Relaxed structures: P42/mnm RuO2(110) on Fm-3m ZrN(100)

1 cell of RuO2(110) on 2 of ZrN(100), with [001] along [011]; the film is strained by +4.1% and +2.5% in the plane and −1.5% along its normal. The learned potential PET-MAD placed the film on the substrate, for up to three pairs of terminations. DFT then relaxed up to 6 Å on each side of the interface, with the rest of the substrate held and the rest of the film rigid, and the same atoms of each slab alone.

The strained slab of P42/mnm RuO2(110) alone (16 O and 8 Ru atoms), relaxed in r2SCAN+rVV10:
24
Lattice="3.2387 0 0 0 6.4773 0 0 0 25.6" pbc="T T F"
O 2.613 4.852 7.023
Ru 0.994 4.853 8.05
O 0.993 0.394 8.108
O 0.993 2.834 8.108
Ru 2.612 1.614 8.236
O 2.613 4.852 9.336
O 2.612 1.613 10.082
O 0.993 3.607 11.241
Ru 2.612 4.852 11.235
O 0.993 6.098 11.241
Ru 0.993 1.614 11.254
O 2.613 1.614 12.434
O 2.612 4.851 13.166
O 0.992 0.374 14.355
Ru 2.612 1.616 14.367
O 0.992 2.854 14.359
Ru 0.994 4.853 14.35
O 2.612 4.852 15.531
O 2.612 1.616 16.29
Ru 2.61 4.856 17.39
O 0.989 3.643 17.533
O 0.991 6.069 17.531
Ru 0.989 1.616 17.557
O 2.607 1.618 18.591
